Relaxed crystal structures

CsNa2Au3Sb2 (R-3m), relaxed in HSE06:
{"group": "R-3m", "cell": {"a": 6.025, "c": 22.304}, "sites": [["Cs", "3a", 0, 0, 0], ["Na", "6c", 0, 0, 0.4245], ["Au", "9d", 0.5, 0, 0.5], ["Sb", "6c", 0, 0, 0.2586]]}

Cs2AuSb (Cmcm), relaxed in HSE06:
{"group": "Cmcm", "cell": {"a": 11.722, "b": 8.061, "c": 7.305}, "sites": [["Cs", "8g", 0.166, 0.674, 0.25], ["Au", "4a", 0, 0, 0], ["Sb", "4c", 0, 0.2401, 0.25]]}

Cs3Au3Sb2 (R-3m), relaxed in HSE06:
{"group": "R-3m", "cell": {"a": 6.921, "c": 22.322}, "sites": [["Cs", "3a", 0, 0, 0], ["Cs", "6c", 0, 0, 0.4159], ["Au", "9d", 0.5, 0, 0.5], ["Sb", "6c", 0, 0, 0.245]]}

Cs3Au3SbP (R3m), relaxed in HSE06:
{"group": "R3m", "cell": {"a": 6.9, "c": 21.18}, "sites": [["Cs", "3a", 0, 0, 0], ["Cs", "3a", 0, 0, 0.4127], ["Cs", "3a", 0, 0, 0.5883], ["Au", "9b", 0.822, 0.178, 0.1589], ["Sb", "3a", 0, 0, 0.2339], ["P", "3a", 0, 0, 0.7552]]}

CsAu2Sb (I41/amd), relaxed in HSE06:
{"group": "I4_1/amd", "origin": 2, "cell": {"a": 6.339, "c": 16.531}, "sites": [["Cs", "4b", 0, 0.25, 0.375], ["Au", "8c", 0, 0, 0], ["Sb", "4a", 0, 0.75, 0.125]]}

Cs2Au4SbP (I-4m2), relaxed in HSE06:
{"group": "I-4m2", "cell": {"a": 6.442, "c": 14.954}, "sites": [["Cs", "2b", 0, 0, 0.5], ["Cs", "2d", 0, 0.5, 0.75], ["Au", "8i", 0.261, 0, 0.8669], ["Sb", "2a", 0, 0, 0], ["P", "2c", 0, 0.5, 0.25]]}

CsAu2Sb (P6222), relaxed in HSE06:
{"group": "P6_222", "cell": {"a": 8.174, "c": 9.645}, "sites": [["Cs", "3d", 0.5, 0, 0.5], ["Au", "6j", 0.2296, 0.4592, 0.5], ["Sb", "3c", 0.5, 0, 0]]}

RbAu2Sb (P6222), relaxed in HSE06:
{"group": "P6_222", "cell": {"a": 8.342, "c": 9.199}, "sites": [["Rb", "3d", 0.5, 0, 0.5], ["Au", "6j", 0.2311, 0.4622, 0.5], ["Sb", "3c", 0.5, 0, 0]]}

CsAgAuSb (P3212), relaxed in HSE06:
{"group": "P3_212", "cell": {"a": 7.958, "c": 10.157}, "sites": [["Cs", "3b", 0.4979, 0.5021, "1/6"], ["Au", "3b", 0.2322, 0.7678, "1/6"], ["Ag", "3b", 0.7807, 0.2193, "1/6"], ["Sb", "3a", 0.499, 0.501, "2/3"]]}

CsAu3SbP (R3m), relaxed in HSE06:
{"group": "R3m", "cell": {"a": 8.339, "c": 10.741}, "sites": [["Cs", "3a", 0, 0, 0], ["Au", "9b", 0.1759, 0.8241, 0.349], ["Sb", "3a", 0, 0, 0.4004], ["P", "3a", 0, 0, 0.6366]]}

Cs2Au4SbP (I-4m2), relaxed in HSE06:
{"group": "I-4m2", "cell": {"a": 8.932, "c": 8.364}, "sites": [["Cs", "2a", 0, 0, 0], ["Cs", "2c", 0, 0.5, 0.25], ["Au", "8i", 0.2639, 0, 0.3667], ["Sb", "2b", 0, 0, 0.5], ["P", "2d", 0, 0.5, 0.75]]}

Cs3AgAu2Sb2 (C2/m), relaxed in HSE06:
{"group": "C2/m", "cell": {"a": 11.581, "b": 7.044, "c": 8.324, "beta": 114.82}, "sites": [["Cs", "2a", 0, 0, 0], ["Cs", "4i", 0.411, 0, 0.2449], ["Ag", "2c", 0, 0, 0.5], ["Au", "4f", 0.25, 0.25, 0.5], ["Sb", "4i", 0.2465, 0, 0.7375]]}
